Relaxed structures from a DFT study of interstitial Zn at the Ga core of the 30° Shockley partial in GaAs (F-43m)

They can include metastable forms and reference structures, such as a clean host or a free molecule. Learned potentials proposed many of the starting structures, and made any amorphous part.

The defect in the dipole's cell (As288Ga288Zn, charge -2), relaxed in r2SCAN:
577
Lattice="21.4436 -19.6645 0.9696 20.3312 19.6645 -0.8532 0 0 16.0337" pbc="T T T"
As 12.492 9.405 -0.362
Ga 28.727 10.238 -0.275
As 17.191 6.127 -0.187
As 24.152 6.123 -0.15
Ga 19.51 6.939 -0.152
Ga 26.458 6.941 -0.201
As 19.489 9.393 -0.16
As 26.43 9.391 -0.201
Ga 14.826 10.213 -0.233
Ga 21.806 10.211 -0.151
As 14.853 12.675 -0.201
Ga 24.215 3.671 -0.099
As 21.813 12.665 -0.112
Ga 17.186 13.483 -0.123
Ga 24.127 13.49 -0.136
As 24.16 15.942 -0.058
Ga 15.151 0.39 0.036
As 17.248 15.939 -0.03
Ga 19.579 16.774 -0.003
As 12.89 -0.439 0.066
Ga 26.852 -2.865 0.235
Ga 12.95 -2.893 0.268
As 31.646 -3.576 0.387
Ga 10.73 -6.254 0.478
Ga 31.624 -6.061 0.489
As 10.716 -3.848 0.48
As 8.398 -6.997 0.613
Ga 6.132 -2.871 0.749
Ga 34.018 -2.82 0.86
As 6.216 -0.409 0.941
Ga 3.96 0.42 0.987
As 41.2 -0.426 1.124
Ga 38.92 0.412 1.187
As 4.227 2.876 1.22
As 34.232 -0.393 1.331
Ga 6.595 3.666 1.295
As 6.641 6.134 1.38
Ga 34.493 3.748 1.508
As 34.533 6.187 1.544
Ga 8.986 6.926 1.55
Ga 11.326 10.257 1.614
As 11.412 2.793 1.675
As 32.208 2.973 1.684
As 13.684 6.122 1.716
Ga 29.907 7.002 1.686
As 29.893 9.438 1.705
Ga 13.725 3.657 1.786
Ga 27.684 3.673 1.847
As 27.623 6.13 1.793
Ga 16.009 6.939 1.801
As 15.999 9.398 1.784
As 22.962 9.389 1.848
Ga 18.324 10.21 1.841
Ga 25.273 10.207 1.812
As 25.268 12.655 1.849
As 30.099 -0.394 1.933
As 18.43 2.854 1.9
As 25.383 2.854 1.908
Ga 20.738 3.669 1.914
As 20.678 6.122 1.86
Ga 22.989 6.937 1.854
As 18.341 12.666 1.882
Ga 20.663 13.488 1.902
As 9.513 -0.614 1.954
As 23.214 -0.422 2.044
Ga 11.7 0.358 2.048
Ga 18.571 0.402 2.045
Ga 25.512 0.401 2.011
As 20.713 15.942 1.989
Ga 23.033 16.778 1.971
As 16.285 -0.421 2.075
As 18.721 -16.789 2.223
Ga 21.039 -15.961 2.19
As 21.04 -3.688 2.185
Ga 16.397 -2.872 2.202
Ga 23.35 -2.873 2.188
As 21.106 -13.505 2.261
Ga 16.502 -12.668 2.318
Ga 23.429 -12.687 2.271
As 16.504 -10.22 2.338
As 23.45 -10.229 2.294
Ga 18.812 -9.406 2.294
Ga 25.776 -9.415 2.338
As 18.789 -6.955 2.272
As 25.767 -6.958 2.306
Ga 14.155 -6.153 2.341
Ga 21.099 -6.14 2.256
As 14.108 -3.704 2.277
As 28.053 -3.676 2.279
Ga 30.372 -2.806 2.31
Ga 28.092 -6.133 2.376
As 30.449 -10.258 2.48
Ga 11.882 -9.443 2.464
As 11.868 -7.01 2.483
As 32.79 -6.928 2.534
Ga 9.554 -2.966 2.468
Ga 7.24 -6.187 2.635
Zn 32.201 0.642 2.606
As 7.253 -3.753 2.705
Ga 35.133 -6.15 2.764
As 35.188 -3.691 2.858
Ga 7.536 0.384 2.939
Ga 37.544 -2.889 2.953
As 2.826 -0.421 2.981
Ga 0.551 0.417 3.044
As 37.781 -0.436 3.177
Ga 35.505 0.385 3.338
As 7.787 2.831 3.304
As 35.607 2.867 3.479
Ga 10.164 3.587 3.604
As 10.161 6.077 3.586
Ga 33.38 6.988 3.569
As 12.493 9.408 3.645
Ga 31.089 3.819 3.72
As 31.055 6.242 3.683
Ga 12.488 6.93 3.692
Ga 28.737 10.234 3.729
As 14.928 2.846 3.831
As 28.841 2.855 3.843
As 17.188 6.124 3.821
Ga 26.463 6.948 3.802
As 19.49 9.392 3.847
As 26.433 9.398 3.804
Ga 14.826 10.218 3.777
As 14.848 12.681 3.811
As 21.913 2.852 3.928
Ga 17.243 3.668 3.883
Ga 24.215 3.67 3.905
As 24.157 6.124 3.855
Ga 19.508 6.937 3.856
Ga 21.807 10.211 3.856
As 21.817 12.666 3.895
Ga 17.181 13.487 3.889
Ga 24.132 13.491 3.87
As 24.174 15.945 3.947
As 26.643 -0.42 4.045
Ga 22.046 0.399 4.034
Ga 28.942 0.377 3.963
As 17.239 15.943 3.986
Ga 19.57 16.774 4.009
As 12.803 -0.443 4.11
As 19.754 -0.419 4.052
Ga 15.09 0.394 4.057
As 22.184 -16.785 4.185
Ga 17.575 -15.965 4.249
Ga 24.52 -15.959 4.198
As 17.569 -3.692 4.207
As 24.53 -3.692 4.215
Ga 19.868 -2.871 4.177
Ga 26.846 -2.864 4.246
As 17.64 -13.506 4.308
As 24.587 -13.501 4.277
Ga 19.952 -12.686 4.274
Ga 26.924 -12.693 4.342
As 19.967 -10.229 4.296
Ga 22.284 -9.413 4.294
As 15.324 -6.963 4.336
As 22.266 -6.958 4.27
Ga 17.626 -6.142 4.276
Ga 24.586 -6.146 4.294
Ga 12.941 -2.891 4.279
As 13.048 -10.242 4.444
As 26.952 -10.227 4.356
Ga 15.347 -9.409 4.353
As 29.298 -6.931 4.407
As 31.654 -3.573 4.398
Ga 29.286 -9.408 4.459
Ga 10.699 -6.172 4.488
Ga 31.627 -6.057 4.5
As 10.663 -3.729 4.494
As 8.394 -6.991 4.619
Ga 6.161 -2.894 4.752
Ga 34.035 -2.84 4.87
As 6.312 -0.432 4.906
Ga 4.031 0.413 4.975
Ga 32.235 0.646 4.977
As 41.168 -0.426 5.148
Ga 38.885 0.41 5.221
As 4.241 2.873 5.223
As 34.373 -0.434 5.349
Ga 6.601 3.671 5.296
As 6.645 6.137 5.383
Ga 34.506 3.753 5.51
As 34.536 6.191 5.554
Ga 8.989 6.924 5.558
Ga 11.326 10.255 5.622
As 11.392 2.796 5.682
As 32.223 2.985 5.688
As 13.679 6.115 5.725
Ga 29.904 7.009 5.709
As 29.891 9.443 5.721
Ga 13.718 3.648 5.799
Ga 27.668 3.683 5.83
As 27.617 6.139 5.8
Ga 16.006 6.935 5.809
As 15.998 9.395 5.791
Ga 18.324 10.207 5.848
Ga 25.272 10.205 5.82
As 18.432 2.854 5.907
As 25.372 2.855 5.915
Ga 20.74 3.669 5.92
As 20.679 6.122 5.866
Ga 22.99 6.937 5.858
As 22.962 9.388 5.855
As 18.345 12.663 5.887
As 25.266 12.652 5.86
Ga 20.666 13.486 5.908
As 30.208 -0.36 5.974
Ga 18.581 0.403 6.035
Ga 25.48 0.401 6.029
As 20.72 15.941 5.992
Ga 23.039 16.78 5.973
As 16.299 -0.423 6.057
As 23.191 -0.424 6.06
Ga 11.588 0.362 6.087
As 18.719 -16.789 6.236
Ga 21.037 -15.96 6.202
As 21.036 -3.689 6.196
Ga 16.399 -2.874 6.202
Ga 23.345 -2.874 6.197
As 21.105 -13.503 6.271
Ga 16.505 -12.666 6.326
Ga 23.428 -12.683 6.281
As 16.505 -10.218 6.349
As 23.451 -10.225 6.302
Ga 18.813 -9.406 6.304
Ga 25.778 -9.412 6.347
As 18.787 -6.955 6.284
As 25.773 -6.952 6.315
Ga 14.158 -6.155 6.343
Ga 21.097 -6.141 6.266
As 14.111 -3.707 6.278
As 28.067 -3.663 6.285
Ga 30.391 -2.788 6.323
Ga 28.1 -6.123 6.382
As 30.45 -10.26 6.489
Ga 11.881 -9.443 6.455
As 11.869 -7.01 6.457
As 32.789 -6.932 6.544
Ga 7.238 -6.192 6.647
Ga 9.539 -2.972 6.561
As 7.24 -3.759 6.732
Ga 35.131 -6.151 6.782
As 35.178 -3.693 6.886
Ga 37.531 -2.882 6.971
As 9.574 -0.605 7.015
As 2.853 -0.419 6.962
Ga 0.576 0.416 7.03
Ga 7.398 0.397 6.97
As 37.732 -0.425 7.222
As 7.764 2.834 7.313
Ga 35.445 0.429 7.372
As 35.607 2.892 7.496
Ga 10.154 3.577 7.62
As 10.156 6.069 7.598
Ga 33.372 6.991 7.576
Ga 31.072 3.76 7.692
As 31.06 6.203 7.69
Ga 12.485 6.926 7.701
As 12.493 9.404 7.653
Ga 28.726 10.24 7.736
As 14.937 2.842 7.839
As 28.807 2.886 7.843
As 17.192 6.127 7.829
Ga 26.456 6.945 7.811
As 26.429 9.394 7.813
Ga 14.827 10.21 7.785
As 14.856 12.672 7.817
Ga 28.96 0.436 7.908
As 21.908 2.851 7.937
Ga 17.246 3.671 7.89
Ga 24.21 3.672 7.913
As 24.15 6.124 7.864
Ga 19.51 6.938 7.864
As 19.49 9.392 7.856
Ga 21.807 10.21 7.865
As 21.814 12.664 7.904
Ga 17.188 13.482 7.894
Ga 24.128 13.489 7.879
As 26.668 -0.411 8.031
Ga 22.02 0.398 8.046
As 17.252 15.937 7.984
As 24.161 15.941 7.958
Ga 19.583 16.773 8.014
As 12.89 -0.438 8.082
As 19.728 -0.42 8.065
Ga 15.151 0.39 8.052
As 22.192 -16.786 8.19
Ga 24.527 -15.961 8.203
As 17.56 -3.69 8.218
As 24.533 -3.687 8.221
Ga 19.86 -2.871 8.186
Ga 26.85 -2.858 8.247
Ga 17.582 -15.96 8.261
As 17.64 -13.503 8.318
As 24.589 -13.502 8.282
Ga 19.953 -12.684 8.283
As 19.969 -10.228 8.304
Ga 22.285 -9.412 8.303
As 15.315 -6.962 8.346
As 22.269 -6.956 8.278
Ga 17.619 -6.141 8.286
Ga 24.588 -6.142 8.301
Ga 12.95 -2.893 8.284
Ga 26.927 -12.698 8.35
As 26.951 -10.231 8.364
Ga 15.34 -9.41 8.362
As 29.293 -6.936 8.416
As 31.642 -3.588 8.411
As 13.035 -10.232 8.452
Ga 29.284 -9.411 8.466
Ga 10.73 -6.253 8.493
Ga 31.623 -6.07 8.51
As 10.715 -3.848 8.496
As 8.397 -6.995 8.627
Ga 6.133 -2.871 8.765
Ga 34 -2.813 8.883
As 6.219 -0.409 8.957
Ga 3.964 0.42 9.003
As 41.21 -0.429 9.144
Ga 38.933 0.409 9.203
As 4.228 2.876 9.237
As 34.172 -0.373 9.316
Ga 6.595 3.666 9.312
As 6.641 6.133 9.397
Ga 34.492 3.744 9.53
As 34.527 6.185 9.562
Ga 8.986 6.924 9.567
Ga 11.328 10.25 9.631
As 11.413 2.793 9.692
As 32.186 3.006 9.689
As 13.684 6.121 9.732
Ga 29.898 7.017 9.696
As 29.888 9.45 9.721
Ga 13.725 3.657 9.803
As 27.615 6.141 9.809
Ga 16.01 6.937 9.818
As 16 9.395 9.801
Ga 25.273 10.208 9.829
As 30.034 -0.41 9.942
As 18.429 2.854 9.917
As 25.369 2.858 9.923
Ga 20.738 3.669 9.93
Ga 27.665 3.687 9.86
As 20.678 6.122 9.876
Ga 22.989 6.937 9.87
As 22.962 9.389 9.865
Ga 18.326 10.208 9.858
As 18.344 12.664 9.897
As 25.268 12.655 9.866
Ga 20.665 13.486 9.919
As 9.513 -0.613 9.97
Ga 25.482 0.405 10.013
As 20.716 15.94 10.005
Ga 23.036 16.777 9.987
As 16.284 -0.42 10.092
As 23.192 -0.424 10.056
Ga 11.701 0.358 10.065
Ga 18.571 0.402 10.061
As 18.73 -16.791 10.241
Ga 21.044 -15.96 10.208
As 21.036 -3.69 10.202
Ga 16.397 -2.872 10.218
Ga 23.344 -2.874 10.203
As 21.108 -13.504 10.278
Ga 16.498 -12.67 10.336
Ga 23.43 -12.687 10.289
As 23.45 -10.229 10.311
Ga 18.811 -9.408 10.311
As 18.787 -6.957 10.289
As 25.765 -6.958 10.323
Ga 21.097 -6.142 10.273
As 14.108 -3.703 10.294
As 28.045 -3.678 10.296
Ga 30.365 -2.822 10.33
Ga 32.163 0.66 10.349
As 16.502 -10.222 10.355
Ga 25.776 -9.416 10.355
Ga 14.155 -6.151 10.358
Ga 28.091 -6.136 10.393
As 30.449 -10.26 10.497
Ga 11.88 -9.44 10.481
As 11.868 -7.007 10.5
Ga 9.554 -2.965 10.484
As 32.793 -6.937 10.55
Ga 7.24 -6.186 10.651
As 7.253 -3.752 10.722
Ga 35.135 -6.153 10.778
As 35.189 -3.694 10.868
Ga 37.547 -2.894 10.966
As 2.833 -0.423 10.999
Ga 7.537 0.383 10.957
Ga 0.56 0.416 11.06
As 37.777 -0.44 11.185
Ga 35.493 0.36 11.292
As 7.788 2.831 11.321
As 35.612 2.848 11.487
Ga 10.164 3.586 11.621
As 10.162 6.076 11.604
Ga 33.377 6.991 11.585
Ga 31.07 3.858 11.691
As 31.043 6.271 11.698
Ga 12.489 6.928 11.71
As 12.495 9.405 11.663
Ga 28.734 10.24 11.747
As 14.928 2.846 11.848
As 28.828 2.864 11.847
As 17.189 6.124 11.839
Ga 26.46 6.952 11.821
As 26.432 9.401 11.823
Ga 14.827 10.215 11.792
As 14.851 12.678 11.824
Ga 28.864 0.382 11.929
As 21.91 2.852 11.947
Ga 17.244 3.667 11.902
Ga 24.211 3.672 11.924
As 24.155 6.125 11.873
Ga 19.509 6.936 11.874
As 19.49 9.392 11.865
Ga 21.808 10.21 11.874
As 21.818 12.665 11.913
Ga 17.184 13.483 11.904
Ga 24.133 13.49 11.888
As 17.242 15.938 11.998
As 24.175 15.944 11.966
Ga 19.573 16.773 12.024
As 12.804 -0.442 12.128
As 19.749 -0.42 12.07
As 26.591 -0.425 12.052
Ga 15.092 0.395 12.075
Ga 22.039 0.4 12.052
As 22.188 -16.785 12.203
Ga 24.522 -15.959 12.216
As 17.568 -3.692 12.225
As 24.522 -3.695 12.231
Ga 19.866 -2.871 12.194
Ga 17.576 -15.968 12.26
As 17.638 -13.509 12.323
As 24.588 -13.501 12.294
Ga 19.951 -12.688 12.29
As 19.966 -10.231 12.312
Ga 22.282 -9.415 12.311
As 22.264 -6.96 12.287
Ga 17.625 -6.142 12.293
Ga 24.582 -6.149 12.311
Ga 12.941 -2.89 12.296
Ga 26.837 -2.867 12.261
Ga 26.925 -12.694 12.359
As 26.951 -10.228 12.372
Ga 15.346 -9.409 12.369
As 15.323 -6.962 12.353
As 29.296 -6.935 12.423
As 31.656 -3.587 12.409
As 13.047 -10.24 12.46
Ga 29.286 -9.411 12.476
Ga 10.698 -6.17 12.506
Ga 31.628 -6.071 12.514
As 10.663 -3.726 12.511
As 8.393 -6.987 12.637
Ga 6.162 -2.895 12.769
Ga 32.213 0.653 12.824
Ga 34.034 -2.843 12.876
As 6.314 -0.433 12.925
Ga 4.033 0.413 12.994
As 41.168 -0.426 13.159
Ga 38.886 0.412 13.222
As 4.241 2.873 13.241
As 34.342 -0.425 13.321
Ga 6.602 3.671 13.313
As 6.645 6.137 13.4
Ga 34.502 3.737 13.507
As 32.203 2.986 13.647
As 34.531 6.179 13.566
Ga 8.989 6.923 13.575
Ga 11.327 10.253 13.64
As 11.392 2.796 13.699
As 13.679 6.115 13.743
Ga 29.896 7.019 13.727
As 29.889 9.451 13.739
Ga 13.718 3.647 13.817
Ga 27.672 3.681 13.847
As 27.615 6.137 13.818
Ga 16.006 6.935 13.827
As 15.998 9.395 13.808
Ga 25.272 10.205 13.84
As 30.167 -0.369 13.893
As 18.433 2.854 13.926
As 25.373 2.857 13.934
Ga 20.74 3.669 13.941
As 20.679 6.122 13.885
Ga 22.99 6.937 13.878
As 22.962 9.388 13.874
Ga 18.324 10.207 13.866
As 18.344 12.663 13.905
As 25.265 12.652 13.879
Ga 20.665 13.487 13.926
As 20.718 15.942 14.009
Ga 23.038 16.78 13.991
As 16.3 -0.422 14.075
As 23.183 -0.425 14.08
Ga 11.588 0.361 14.104
Ga 18.583 0.403 14.056
Ga 25.467 0.404 14.052
As 18.717 -16.79 14.249
Ga 21.037 -15.961 14.217
As 21.034 -3.691 14.214
Ga 16.4 -2.874 14.219
Ga 23.343 -2.876 14.215
As 21.104 -13.504 14.286
Ga 16.5 -12.671 14.341
Ga 23.427 -12.683 14.298
As 23.451 -10.226 14.319
Ga 18.811 -9.408 14.321
As 18.786 -6.957 14.301
As 25.772 -6.952 14.331
Ga 21.095 -6.143 14.284
As 14.112 -3.706 14.296
As 28.063 -3.662 14.299
Ga 30.388 -2.796 14.322
As 16.502 -10.222 14.365
Ga 25.778 -9.412 14.364
Ga 14.158 -6.154 14.36
Ga 28.1 -6.124 14.399
As 30.45 -10.26 14.506
Ga 11.881 -9.441 14.472
As 11.869 -7.009 14.474
As 32.79 -6.933 14.56
Ga 9.539 -2.972 14.579
Ga 7.238 -6.192 14.667
Ga 35.132 -6.154 14.793
As 7.24 -3.759 14.751
As 35.182 -3.696 14.892
Ga 37.536 -2.892 14.982
As 9.574 -0.605 15.037
As 2.849 -0.419 14.978
Ga 0.571 0.416 15.045
Ga 7.398 0.396 14.988
As 37.742 -0.435 15.219
As 7.764 2.834 15.331
Ga 35.464 0.409 15.373
As 35.596 2.881 15.503
Ga 10.154 3.577 15.638
As 10.156 6.07 15.616
Ga 33.381 6.991 15.59
Ga 31.084 3.772 15.716
As 31.066 6.21 15.697
Ga 12.484 6.927 15.719
Ga 28.966 0.415 15.921
As 14.936 2.842 15.856
As 28.823 2.873 15.854
Ga 17.245 3.672 15.908
As 26.67 -0.418 16.042
Ga 32.173 0.717 15.971
As 21.912 2.851 15.957
As 19.733 -0.419 16.086
Ga 22.026 0.398 16.071
As 22.189 -16.786 16.207
Ga 24.525 -15.961 16.22
As 17.561 -3.689 16.235
As 24.533 -3.689 16.238
Ga 19.861 -2.871 16.205
Ga 17.574 -15.964 16.272
As 17.637 -13.506 16.332
As 24.589 -13.502 16.299
Ga 19.951 -12.687 16.299
As 19.968 -10.23 16.321
Ga 22.284 -9.413 16.32
As 22.269 -6.958 16.295
Ga 17.62 -6.141 16.303
Ga 24.588 -6.144 16.318
Ga 26.927 -12.697 16.367
As 26.952 -10.23 16.381
Ga 15.342 -9.41 16.378
As 15.316 -6.962 16.363
As 29.295 -6.932 16.432
As 13.038 -10.232 16.467
Ga 29.285 -9.409 16.483
